Relaxed surfaces of Pd16B3 (C2/c)

Miller indices refer to the conventional cell with roughly a = 16.2 Å, b = 8.1 Å, c = 9.0 Å, beta = 116.7°. A slab's termination, or an adsorbate's site, needn't be the most stable one. Unless it was free, the lattice is the bulk crystal's, which may come from another functional.

A (010) slab (18 B and 96 Pd atoms), relaxed in r2SCAN:
114
Lattice="9.0086 0 0 1.7128 14.4672 0 0 0 24.5599" pbc="T T F"
Pd 7.629 2.675 7.136
Pd 7.597 11.793 7.136
Pd 4.076 0.895 7.242
Pd 4.953 3.638 7.246
Pd 8.529 5.405 7.238
Pd 3.109 7.234 7.206
Pd 6.697 9.062 7.238
Pd 10.273 10.83 7.246
Pd 2.141 13.573 7.242
Pd 6.756 0 7.322
Pd 1.333 1.794 7.255
B 3.144 2.713 7.253
Pd 2.225 4.533 7.252
Pd 5.795 6.325 7.257
B 7.613 7.234 7.264
Pd 9.43 8.142 7.257
Pd 3.992 9.934 7.252
B 3.073 11.754 7.253
Pd 4.884 12.673 7.255
B 7.669 2.646 9.128
B 7.556 11.822 9.128
Pd 2.252 0 9.218
Pd 8.595 0.838 9.237
Pd 5.806 1.788 9.235
Pd 0.468 3.625 9.213
Pd 6.73 4.534 9.219
Pd 4.043 5.394 9.242
Pd 1.262 6.3 9.233
B 3.109 7.234 9.228
Pd 4.955 8.168 9.233
Pd 2.174 9.073 9.242
Pd 8.495 9.933 9.219
Pd 5.749 10.842 9.213
Pd 9.419 12.679 9.235
Pd 6.63 13.629 9.237
Pd 3.142 2.713 9.317
Pd 7.613 7.234 9.321
Pd 3.075 11.755 9.317
Pd 6.756 0 11.223
Pd 2.22 4.528 11.195
Pd 3.997 9.94 11.195
B 2.252 0 11.279
Pd 4.096 0.93 11.282
Pd 1.325 1.84 11.264
Pd 7.646 2.693 11.272
Pd 4.891 3.6 11.28
B 6.704 4.571 11.335
Pd 8.563 5.439 11.278
Pd 5.783 6.383 11.274
Pd 3.109 7.234 11.301
Pd 9.443 8.084 11.274
Pd 6.663 9.029 11.278
B 8.522 9.897 11.335
Pd 1.326 10.867 11.28
Pd 7.58 11.775 11.272
Pd 4.892 12.627 11.264
Pd 2.121 13.537 11.282
B 2.2 4.571 13.225
B 4.017 9.897 13.225
Pd 2.252 0 13.337
B 6.756 0 13.281
Pd 8.6 0.93 13.278
Pd 5.829 1.84 13.296
Pd 3.142 2.693 13.288
Pd 9.396 3.6 13.28
Pd 4.059 5.439 13.282
Pd 1.278 6.383 13.286
Pd 7.613 7.234 13.259
Pd 4.939 8.084 13.286
Pd 2.158 9.029 13.282
Pd 5.83 10.867 13.28
Pd 3.075 11.775 13.288
Pd 9.396 12.627 13.296
Pd 6.625 13.537 13.278
Pd 6.724 4.528 13.365
Pd 8.502 9.94 13.365
Pd 7.647 2.713 15.243
Pd 3.109 7.234 15.239
Pd 7.579 11.755 15.243
Pd 6.756 0 15.342
Pd 4.091 0.838 15.323
Pd 1.302 1.788 15.324
Pd 4.972 3.625 15.347
Pd 2.226 4.534 15.341
Pd 8.548 5.394 15.318
Pd 5.766 6.3 15.327
B 7.613 7.234 15.332
Pd 9.46 8.168 15.327
Pd 6.678 9.073 15.318
Pd 3.991 9.933 15.341
Pd 10.253 10.842 15.347
Pd 4.915 12.679 15.324
Pd 2.126 13.629 15.323
B 3.165 2.646 15.432
B 3.052 11.822 15.432
Pd 2.252 0 17.238
Pd 8.581 0.895 17.318
Pd 5.837 1.794 17.305
B 7.648 2.713 17.307
Pd 0.449 3.638 17.314
Pd 6.729 4.533 17.308
Pd 4.025 5.405 17.321
Pd 1.291 6.325 17.303
B 3.109 7.234 17.296
Pd 4.926 8.142 17.303
Pd 2.193 9.062 17.321
Pd 8.496 9.934 17.308
Pd 5.768 10.83 17.314
B 7.578 11.754 17.307
Pd 9.389 12.673 17.305
Pd 6.645 13.573 17.318
Pd 3.124 2.675 17.424
Pd 7.613 7.234 17.354
Pd 3.093 11.793 17.424

A (001) slab (12 B and 64 Pd atoms), relaxed in r2SCAN with the first 38 atoms held:
76
Lattice="8.1084 0 0 4.0542 8.1013 0 0 0 28.4524" pbc="T T F"
Pd 2.968 1.015 11.215
B 5.001 0.957 11.22
Pd 7.116 1.002 11.222
Pd 5.046 3.066 11.21
B 7.162 3.111 11.212
Pd 9.194 3.053 11.217
Pd 7.095 5.14 11.215
Pd 9.122 7.029 11.217
Pd 5.062 7.097 11.162
Pd 3.046 5.072 11.27
Pd 1.019 1.058 13.228
Pd 3.049 3.042 13.187
Pd 5.073 5.038 13.226
Pd 9.117 5.078 13.185
B 5.067 7.099 13.227
Pd 7.128 7.099 13.227
Pd 11.112 7.099 13.227
Pd 5.062 1.018 13.269
Pd 7.103 3.054 13.267
Pd 3.04 0.956 15.239
Pd 7.1 1.024 15.184
B 3.108 2.985 15.242
Pd 5.14 3.043 15.237
Pd 9.101 3.03 15.244
Pd 3.062 5.094 15.232
Pd 7.023 5.081 15.239
B 9.055 5.139 15.234
Pd 9.122 7.168 15.237
Pd 5.062 7.101 15.292
Pd 1.05 1.025 17.249
Pd 5.035 1.025 17.249
B 7.096 1.025 17.249
Pd 7.089 3.086 17.25
Pd 5.059 5.07 17.208
Pd 7.1 7.107 17.207
Pd 11.143 7.067 17.248
Pd 3.046 3.046 17.291
Pd 9.114 5.082 17.289
Pd 3.051 1.021 7.179
Pd 7.042 1.042 7.202
B 0.948 1.101 7.203
Pd 9.13 3.096 7.211
Pd 7.071 5.022 7.208
Pd 3.089 5.05 7.167
B 7.169 7.032 7.208
Pd 5.078 7.122 7.199
Pd 9.174 7.064 7.208
Pd 5.064 3.033 7.307
Pd 5.064 1.004 9.16
Pd 3.04 2.999 9.198
Pd 7.101 3.049 9.164
B 3.044 5.063 9.188
Pd 5.11 5.076 9.201
Pd 9.09 5.066 9.195
Pd 11.147 7.133 9.186
Pd 1.001 1.032 9.257
Pd 7.105 7.095 9.258
Pd 9.119 3.049 19.181
Pd 7.099 1.039 19.303
Pd 3.046 1.096 19.269
Pd 5.068 2.986 19.275
B 5.002 5.017 19.284
Pd 2.97 5.069 19.262
Pd 7.116 5.054 19.286
Pd 5.043 7.131 19.263
Pd 9.194 7.112 19.256
B 7.159 7.165 19.275
Pd 1 1.017 21.247
Pd 5.093 1.021 21.185
Pd 3.059 3.037 21.25
B 9.124 3.058 21.242
Pd 9.145 5.098 21.249
Pd 11.131 7.125 21.18
Pd 7.078 3.053 21.255
Pd 5.03 5.107 21.298
Pd 7.123 7.139 21.292

A (11-1) slab (12 B and 64 Pd atoms), relaxed in r2SCAN:
76
Lattice="9.0592 0 0 -1.8029 9.7081 0 0 0 26.3311" pbc="T T F"
Pd 0.518 9.406 7.35
Pd 2.283 7.041 7.586
Pd 3.3 2.291 7.705
Pd 5.05 0.151 7.936
Pd 4.149 4.962 8.026
B 0.54 0.088 8.115
Pd 5.911 2.757 8.206
Pd 5.07 7.637 8.243
Pd 7.75 0.61 8.603
Pd 6.803 5.492 8.585
Pd -0.431 3.298 8.947
B 3.239 8.088 8.971
Pd -1.356 8.057 9.075
Pd 0.438 6.016 9.322
Pd 1.405 1.243 9.487
Pd 2.334 3.849 9.728
B 6.728 3.797 9.718
Pd 1.355 8.644 9.821
Pd 4.118 1.689 10.197
Pd 3.189 6.447 10.223
B 0.529 4.345 10.496
Pd 4.957 4.328 10.588
Pd 4.128 9.176 10.562
Pd 6.816 2.113 10.911
Pd 5.881 6.968 10.879
Pd 8.618 0.015 11.224
Pd 7.7 4.847 11.289
B 4.069 0.02 11.383
Pd 0.459 2.646 11.678
Pd -0.406 7.482 11.656
Pd 2.213 0.494 12.078
Pd 1.388 5.362 12.066
Pd 3.152 3.153 12.4
B 6.804 8.021 12.393
Pd 2.271 7.977 12.463
Pd 4.085 5.883 12.786
Pd 5.01 1.031 12.869
Pd 5.922 3.652 13.151
Pd 4.964 8.528 13.18
Pd 7.679 1.441 13.462
Pd 6.801 6.297 13.545
Pd -0.444 4.203 13.868
B 4.082 4.159 13.938
Pd -1.325 9.027 13.931
Pd 1.417 1.978 14.253
Pd 0.439 6.819 14.266
Pd 2.233 4.698 14.675
Pd 1.368 9.535 14.654
B -0.439 2.452 14.948
Pd 3.186 7.333 15.042
Pd 4.071 2.457 15.107
Pd 5.873 0.359 15.42
Pd 5.006 5.212 15.453
Pd 5.929 7.852 15.743
Pd 6.758 3.004 15.769
B 1.298 7.835 15.835
Pd 8.571 0.783 16.134
Pd 7.697 5.733 16.108
Pd 0.472 3.536 16.51
Pd -0.507 8.331 16.604
B 4.158 8.383 16.613
Pd 2.225 1.229 16.845
Pd 1.389 6.164 17.009
Pd 3.183 4.123 17.256
B 7.647 4.092 17.36
Pd 2.258 8.882 17.384
Pd 4.939 1.862 17.728
Pd 4.083 6.688 17.746
Pd 5.816 4.543 18.088
Pd 4.975 9.423 18.125
B 3.09 2.384 18.216
Pd 6.738 7.218 18.305
Pd 7.639 2.321 18.395
Pd 0.33 0.181 18.626
Pd -0.456 5.139 18.745
Pd 1.309 2.774 18.981

A (40-1) slab (18 B and 96 Pd atoms), relaxed in r2SCAN:
114
Lattice="8.1084 0 0 4.0542 16.0873 0 0 0 24.5434" pbc="T T F"
Pd 5.078 12.087 7.136
Pd 7.11 2.02 7.228
B 3.039 4.046 7.247
Pd 9.11 4.051 7.243
Pd 3.059 6.081 7.228
Pd 7.068 6.062 7.193
Pd 7.072 10.046 7.24
Pd 3.049 10.068 7.236
Pd 9.095 12.121 7.233
Pd 11.16 14.064 7.245
Pd 5.133 16.07 7.222
Pd 9.107 16.061 7.196
B 11.223 16.081 7.158
Pd 3.033 2.01 7.254
Pd 5.078 4.028 7.257
Pd 9.115 8.04 7.251
Pd 5.068 8.07 7.301
B 9.116 10.08 7.258
Pd 7.084 14.074 7.322
B 5.001 12.066 9.13
Pd 2.967 0.012 9.24
Pd 1.013 2.023 9.2
Pd 5.057 2.057 9.224
Pd 7.098 3.968 9.213
B 7.092 6.044 9.21
Pd 9.157 6.042 9.216
Pd 5.029 6.051 9.231
Pd 3.046 8.053 9.171
Pd 7.093 8.112 9.24
Pd 5.058 10.017 9.216
Pd 7.111 12.056 9.227
Pd 11.073 12.072 9.223
Pd 9.107 14.035 9.247
Pd 5.063 14.123 9.237
B 5.002 0.006 9.27
Pd 7.117 0.009 9.276
Pd 3.03 4.035 9.308
Pd 9.129 10.059 9.311
Pd 5.073 4.031 11.178
B 3.109 8.044 11.199
Pd 9.099 8.037 11.237
Pd 11.144 14.078 11.221
Pd 5.063 0.01 11.319
B 1.01 2.02 11.26
Pd 3.074 2.017 11.257
Pd 7.053 2.023 11.26
Pd 9.106 4.083 11.258
Pd 3.039 5.998 11.26
Pd 7.088 6.033 11.283
Pd 5.14 8.052 11.258
Pd 7.098 10.022 11.285
Pd 3.058 10.1 11.266
Pd 5.046 12.072 11.269
B 7.157 12.077 11.334
Pd 9.193 12.071 11.286
Pd 7.102 14.125 11.271
Pd 5.067 16.044 11.278
Pd 3.045 0.002 13.225
B 5.006 4.022 13.209
Pd 7.096 0.055 13.265
Pd 1.019 2.021 13.322
Pd 5.061 1.974 13.272
Pd 2.97 4.028 13.258
Pd 7.116 4.027 13.274
Pd 9.105 5.998 13.278
Pd 5.064 6.077 13.259
Pd 7.022 8.047 13.285
Pd 3.064 8.062 13.306
B 9.054 8.054 13.344
Pd 5.074 10.065 13.261
Pd 9.123 10.101 13.284
Pd 3.056 12.016 13.285
Pd 5.11 14.076 13.283
Pd 9.088 14.081 13.287
B 11.153 14.078 13.283
Pd 7.09 12.068 13.365
Pd 3.034 6.04 15.232
Pd 9.133 12.064 15.235
Pd 0.992 0.002 15.268
B 3.107 0.006 15.273
Pd 5.142 -0.001 15.303
Pd 7.1 1.975 15.307
Pd 3.056 2.064 15.296
Pd 1.089 4.027 15.321
Pd 5.052 4.042 15.316
Pd 7.105 6.081 15.327
Pd 5.07 7.987 15.304
Pd 7.134 10.048 15.313
Pd 3.006 10.057 15.327
B 5.071 10.055 15.334
Pd 5.064 12.131 15.33
Pd 7.105 14.041 15.319
Pd 11.15 14.076 15.343
B 7.162 4.033 15.414
Pd 9.117 8.046 15.373
Pd 5.078 2.025 17.222
Pd 7.095 8.029 17.242
Pd 3.055 0.038 17.348
Pd 7.03 0.028 17.321
Pd 1.003 2.034 17.299
Pd 3.068 3.978 17.311
B 3.046 6.019 17.286
Pd 9.113 6.031 17.307
Pd 5.09 6.053 17.304
Pd 3.047 8.059 17.293
Pd 9.104 10.018 17.315
Pd 3.053 12.048 17.3
Pd 7.084 12.071 17.286
B 9.124 12.053 17.296
Pd 5.052 14.079 17.316
Pd 9.13 14.089 17.29
B 0.939 0.018 17.385
Pd 7.084 4.011 17.407
Pd 5.094 10.036 17.351

A (311) slab (24 B and 128 Pd atoms), relaxed in r2SCAN:
152
Lattice="12.1203 0 0 5.4254 13.5693 0 0 0 27.1666" pbc="T T F"
Pd 9.075 3.364 7.302
Pd 11.054 1.312 7.512
Pd 9.66 6.16 7.631
Pd 7.783 8.222 7.556
Pd 6.4 12.951 7.719
Pd 11.669 4.129 7.778
Pd 8.371 10.912 7.877
Pd 3.548 0.11 8.043
Pd 1.621 2.071 8.001
Pd 10.339 8.941 7.954
Pd 12.396 6.792 8.107
B 9.696 0.11 8.298
Pd 11.085 11.616 8.275
Pd 2.286 4.835 8.381
B 8.326 4.851 8.421
Pd 13.097 9.678 8.506
Pd 6.309 0.876 8.642
Pd 4.26 2.829 8.597
Pd 15 7.592 8.713
Pd 4.941 5.51 8.859
Pd 13.733 12.385 8.88
Pd 6.896 3.563 9.12
Pd 15.713 10.357 9.066
B 13.017 3.561 9.211
Pd 5.618 8.326 9.246
B 11.774 8.325 9.255
Pd 8.903 1.586 9.384
B 10.363 13.153 9.362
Pd 7.561 6.336 9.554
Pd 16.459 12.996 9.607
Pd 6.346 11.097 9.718
Pd 9.697 4.284 9.864
Pd 11.632 2.252 10.015
Pd 8.274 9.117 10.006
B 4.244 6.947 10.08
Pd 1.527 0.295 10.192
Pd 10.317 7.048 10.161
Pd 12.335 5.091 10.412
Pd 9.026 11.837 10.364
B 4.942 9.872 10.511
Pd 11.04 9.834 10.565
Pd 4.265 1.034 10.743
Pd 2.278 3.025 10.652
Pd 13.061 7.79 10.766
Pd 11.728 12.577 10.919
Pd 2.882 5.74 11.009
Pd 4.909 3.782 11.111
Pd 13.743 10.552 11.099
Pd 6.956 1.714 11.298
Pd 3.583 8.517 11.375
B 9.615 8.551 11.444
Pd 14.416 13.316 11.543
Pd 5.612 6.506 11.575
Pd 7.658 4.554 11.72
B 8.283 13.307 11.657
Pd 16.373 11.295 11.818
Pd 9.589 2.483 11.96
Pd 6.293 9.265 11.978
Pd 11.661 0.407 12.148
Pd 8.244 7.229 12.193
Pd 10.288 5.277 12.363
Pd 6.926 11.985 12.408
B 13.143 11.982 12.444
B 6.319 3.227 12.487
Pd 12.34 3.231 12.558
Pd 8.966 10.077 12.631
Pd 2.203 1.256 12.84
Pd 11.025 7.992 12.811
Pd 13.06 6.049 12.965
Pd 9.704 12.761 13.043
Pd 2.885 3.988 13.187
Pd 11.654 10.759 13.175
Pd 13.622 8.789 13.286
Pd 4.911 1.923 13.384
B 10.946 1.861 13.369
Pd 3.584 6.71 13.591
Pd 12.356 13.519 13.576
Pd 5.603 4.736 13.783
B 11.688 4.798 13.798
Pd 14.437 11.439 13.88
Pd 7.629 2.67 13.979
Pd 4.286 9.469 13.991
Pd 6.236 7.467 14.124
Pd 9.574 0.61 14.202
Pd 8.311 5.403 14.327
Pd 4.915 12.236 14.356
Pd 6.974 10.152 14.536
Pd 10.294 3.428 14.609
B 4.195 3.432 14.679
B 14.917 8.246 14.723
Pd 12.346 1.382 14.804
Pd 9.013 8.244 14.759
Pd 10.974 6.251 15.019
Pd 7.696 13 14.974
Pd 13.045 4.176 15.207
Pd 9.647 10.963 15.189
Pd 11.686 8.933 15.348
Pd 2.856 2.105 15.446
B 7.657 6.922 15.509
Pd 4.902 0.153 15.591
Pd 13.644 6.913 15.624
B 6.325 11.677 15.722
Pd 12.357 11.712 15.791
Pd 3.558 4.945 15.869
Pd 5.605 2.877 16.056
Pd 14.317 9.676 16.067
Pd 7.632 0.919 16.157
Pd 4.212 7.651 16.247
Pd 6.249 5.625 16.423
Pd 14.999 12.439 16.401
Pd 8.236 3.634 16.515
Pd 4.899 10.395 16.602
B 10.998 10.356 16.655
Pd 10.299 1.568 16.754
Pd 6.914 8.392 16.803
Pd 8.987 6.364 16.975
Pd 5.623 13.18 17.005
B 11.695 13.282 17.087
Pd 11.002 4.407 17.151
Pd 7.665 11.111 17.161
Pd 12.937 2.375 17.303
Pd 9.593 9.131 17.448
Pd 2.953 0.323 17.612
Pd 11.601 7.232 17.559
Pd 13.731 5.073 17.783
B 5.576 7.075 17.805
Pd 10.321 11.902 17.921
B 16.286 11.903 17.912
Pd 3.618 3.096 18.046
B 9.618 3.098 17.956
Pd 12.346 9.871 18.1
Pd 5.573 1.149 18.307
Pd 14.327 7.843 18.287
Pd 4.205 5.783 18.525
Pd 13.06 12.636 18.454
Pd 6.254 3.83 18.569
B 2.188 1.808 18.746
Pd 14.963 10.551 18.661
Pd 8.228 1.824 18.786
B 12.938 6.549 18.869
Pd 4.855 8.613 18.892
Pd 6.966 6.549 19.124
Pd 15.664 13.436 19.06
Pd 8.893 4.588 19.165
Pd 5.601 11.287 19.213
Pd 7.568 9.316 19.289
Pd 10.965 2.53 19.389
Pd 9.539 7.277 19.448
Pd 0.854 0.499 19.536
Pd 8.156 12.006 19.61
Pd 11.58 5.347 19.655
Pd 1.439 3.295 19.865

A (310) slab (18 B and 96 Pd atoms), relaxed in r2SCAN with the first 42 atoms held:
114
Lattice="9.0086 0 0 -3.6479 14.1511 0 0 0 26.5373" pbc="T T F"
Pd 0.348 6.14 11.048
Pd 2.995 13.275 11.108
Pd 7.541 3.975 11.343
Pd 1.246 11.029 11.285
Pd 5.791 1.728 11.52
Pd -0.57 8.864 11.58
Pd 6.607 6.617 11.825
Pd 0.317 13.734 11.815
Pd 4.853 4.434 12.063
Pd -1.528 11.485 12.073
Pd 3.018 2.205 12.333
Pd 5.75 9.277 12.327
Pd 3.934 7.157 12.577
Pd -2.361 14.137 12.557
B -0.593 7.065 12.694
Pd 4.821 11.995 12.849
Pd 2.102 4.889 12.853
B 0.317 11.963 12.869
B 4.875 2.596 13.111
Pd 0.348 2.743 13.086
Pd 2.977 9.752 13.104
Pd 7.522 0.472 13.364
Pd 1.264 7.562 13.409
Pd -0.571 5.291 13.687
B 3.912 5.438 13.662
Pd 2.162 12.434 13.669
Pd 6.684 3.146 13.92
Pd 0.317 10.19 13.923
B 4.821 10.222 13.904
B 0.37 0.969 14.079
Pd 4.853 0.877 14.196
Pd -1.509 8.049 14.216
Pd 5.768 5.829 14.44
Pd -0.611 12.909 14.446
Pd 3.934 3.6 14.71
Pd -2.342 10.701 14.699
Pd 2.18 1.418 14.948
Pd 4.821 8.451 14.958
Pd -3.3 13.322 15.193
Pd 2.995 6.306 15.253
Pd 1.246 4.06 15.43
Pd 3.893 11.157 15.488
Pd 4.843 3.749 7.276
Pd -1.577 10.986 7.38
Pd 3.019 1.683 7.543
Pd 5.826 8.685 7.49
Pd 3.959 6.579 7.753
Pd -2.397 13.592 7.762
Pd 4.789 11.391 7.919
Pd 2.103 4.312 7.995
Pd 0.373 2.089 8.188
Pd 2.984 9.178 8.223
Pd 1.278 6.94 8.403
Pd 3.916 14.136 8.43
B -0.575 14.059 8.5
Pd -0.556 4.801 8.674
B 3.968 4.794 8.744
Pd 2.084 11.87 8.694
Pd 6.632 2.553 8.948
Pd 0.313 9.717 8.897
B 4.841 9.567 8.97
Pd 4.918 0.363 9.204
Pd -1.473 7.41 9.188
Pd 5.841 5.254 9.51
Pd -0.531 12.302 9.524
B 3.886 12.418 9.491
B -0.544 3.055 9.743
Pd 3.977 2.993 9.817
Pd -2.336 10.115 9.821
B 0.363 7.943 9.892
Pd 2.143 0.859 10.092
Pd 4.86 7.839 10.074
Pd 3.034 5.729 10.326
Pd -3.254 12.789 10.294
Pd 1.296 3.514 10.565
Pd 3.918 10.576 10.576
Pd 8.465 1.271 10.811
Pd 2.16 8.389 10.799
Pd 8.446 1.882 15.731
Pd 2.149 8.916 15.664
Pd 0.322 6.77 15.956
Pd 2.971 13.794 15.971
Pd 7.493 4.526 16.205
Pd 1.201 11.615 16.195
Pd 5.763 2.302 16.423
Pd -0.627 9.407 16.463
Pd 3.917 0.191 16.689
Pd 6.638 7.168 16.667
B 8.416 0.068 16.87
B 0.343 4.992 17.019
Pd 4.779 5.018 17.015
Pd -1.572 12.061 17.025
Pd 2.974 2.797 17.302
B 1.241 9.774 17.275
Pd 5.697 9.898 17.273
Pd 1.251 0.623 17.571
Pd 3.879 7.676 17.551
Pd 2.171 5.455 17.828
B 0.264 12.61 17.813
Pd 4.822 12.462 17.87
B 4.825 3.251 18.003
Pd 0.333 3.226 18.073
Pd 3.046 10.311 18.063
Pd 1.243 8.038 18.315
B 5.729 8.129 18.261
Pd 7.539 1.079 18.377
Pd 2.145 12.986 18.534
Pd -0.588 5.93 18.572
Pd 6.66 3.722 18.738
Pd 0.283 10.77 18.822
Pd 4.892 1.482 18.967
Pd -1.436 8.549 18.968
Pd 5.759 6.349 19.197
Pd -0.624 13.629 19.266

A (51-2) slab (24 B and 128 Pd atoms), relaxed in r2SCAN:
152
Lattice="9.8741 0 0 1.7677 18.4666 0 0 0 25.9298" pbc="T T F"
Pd 6.614 1.138 7.273
Pd 0.872 3.746 7.385
Pd 5.686 3.723 7.541
Pd 9.874 6.461 7.632
Pd 4.972 6.434 7.653
Pd 4.148 9.213 7.801
Pd 9.078 9.165 7.823
Pd 8.272 11.934 8.017
B 1.715 5.501 8.083
Pd 3.301 11.871 8.053
Pd 2.513 14.534 8.135
Pd 7.427 14.608 8.239
B 5.802 8.158 8.319
Pd 1.679 17.29 8.291
Pd 6.674 17.32 8.296
Pd 9.027 1.53 8.442
Pd 4.035 1.656 8.421
Pd 8.169 4.367 8.532
B 9.928 10.867 8.493
Pd 3.317 4.381 8.601
B 3.363 16.259 8.699
Pd 7.472 7.094 8.805
Pd 2.534 7.182 8.776
B 5.723 0.597 8.984
Pd 1.721 9.825 8.967
Pd 6.656 9.876 8.955
Pd 5.756 12.575 8.99
B 9.79 3.262 9.144
Pd 10.764 12.585 9.174
Pd 9.886 15.248 9.222
Pd 5.029 15.292 9.286
Pd 4.198 18.026 9.423
Pd 9.182 17.96 9.516
Pd 1.657 2.247 9.673
Pd 6.596 2.335 9.774
Pd 0.823 5.035 9.945
Pd 5.832 5.053 9.875
Pd 9.941 7.793 10.064
Pd 4.955 7.767 10.159
Pd 4.194 10.482 10.256
Pd 9.08 10.494 10.347
Pd 3.339 13.266 10.443
Pd 8.264 13.204 10.451
Pd 2.517 15.935 10.631
Pd 7.442 16.005 10.615
Pd 4.881 0.225 10.831
Pd 9.821 0.255 10.759
Pd 4.075 2.914 10.918
B 5.102 12.283 10.881
Pd 9.023 2.958 11.011
Pd 3.275 5.723 11.119
Pd 8.247 5.675 11.124
B 9.15 14.951 11.112
Pd 2.471 8.387 11.316
Pd 7.406 8.469 11.319
B 3.396 17.711 11.359
Pd 1.67 11.184 11.502
Pd 6.679 11.158 11.539
B 4.93 4.616 11.635
Pd 10.802 13.874 11.713
Pd 5.855 13.971 11.712
B 9.071 7.399 11.897
Pd 5.043 16.618 11.891
Pd 9.972 16.666 11.887
Pd 7.415 0.894 11.984
Pd 2.46 0.959 12.06
B 3.282 10.078 12.112
Pd 1.659 3.629 12.192
Pd 6.611 3.609 12.271
Pd 5.821 6.389 12.418
Pd 0.884 6.339 12.45
Pd 5.009 9.081 12.644
Pd 9.931 9.134 12.635
Pd 9.136 11.844 12.754
Pd 4.183 11.865 12.793
Pd 3.368 14.584 12.948
Pd 8.295 14.563 12.982
Pd 7.48 17.281 13.136
Pd 2.527 17.302 13.176
Pd 9.838 1.547 13.294
Pd 4.886 1.599 13.286
Pd 4.074 4.291 13.512
Pd 9.011 4.341 13.479
Pd 3.284 7.071 13.658
Pd 8.236 7.051 13.737
B 6.613 0.602 13.818
Pd 7.435 9.721 13.87
Pd 2.481 9.786 13.946
B 0.824 3.281 14.033
Pd 1.691 12.481 14.043
Pd 6.62 12.529 14.039
Pd 5.807 15.176 14.217
Pd 10.735 15.273 14.217
B 4.965 6.064 14.295
Pd 4.984 17.988 14.391
Pd 9.993 17.962 14.428
Pd 2.49 2.211 14.611
Pd 7.424 2.293 14.614
B 8.267 11.436 14.571
Pd 1.648 5.005 14.806
Pd 6.62 4.957 14.811
B 2.513 14.195 14.818
Pd 0.872 7.722 14.919
Pd 5.82 7.766 15.012
B 6.56 16.864 15.048
Pd 5.014 10.455 15.099
Pd 9.948 10.426 15.171
Pd 4.221 13.141 15.314
Pd 9.146 13.212 15.299
Pd 3.399 15.943 15.479
Pd 8.323 15.881 15.487
Pd 0.815 0.186 15.583
Pd 5.701 0.198 15.674
Pd 4.94 2.913 15.771
Pd 9.828 2.887 15.866
Pd 9.073 5.645 15.985
Pd 4.064 5.627 16.055
Pd 3.299 8.345 16.155
Pd 8.238 8.433 16.257
Pd 2.481 11.186 16.414
Pd 7.464 11.121 16.507
Pd 6.634 13.855 16.644
Pd 1.777 13.898 16.708
B 9.979 7.419 16.786
Pd 10.773 16.562 16.756
B 4.172 10.083 16.946
Pd 5.907 16.571 16.94
Pd 3.24 0.804 16.975
Pd 8.174 0.855 16.963
Pd 2.423 3.586 17.125
Pd 7.361 3.498 17.154
B 8.3 12.887 17.23
Pd 6.578 6.299 17.328
Pd 1.726 6.313 17.398
B 11.609 18.279 17.437
Pd 5.86 9.024 17.509
Pd 10.742 9.15 17.488
B 4.094 2.523 17.611
Pd 4.989 11.827 17.634
Pd 9.984 11.857 17.639
Pd 4.236 14.539 17.691
B 8.18 5.179 17.847
Pd 9.15 14.613 17.794
Pd 3.391 17.213 17.913
Pd 8.362 17.276 17.877
Pd 0.817 1.515 18.107
Pd 5.747 1.467 18.129
Pd 4.923 4.246 18.277
Pd 9.895 4.219 18.298
Pd 4.209 6.957 18.389
Pd 9.023 6.934 18.545
Pd 3.281 9.542 18.656
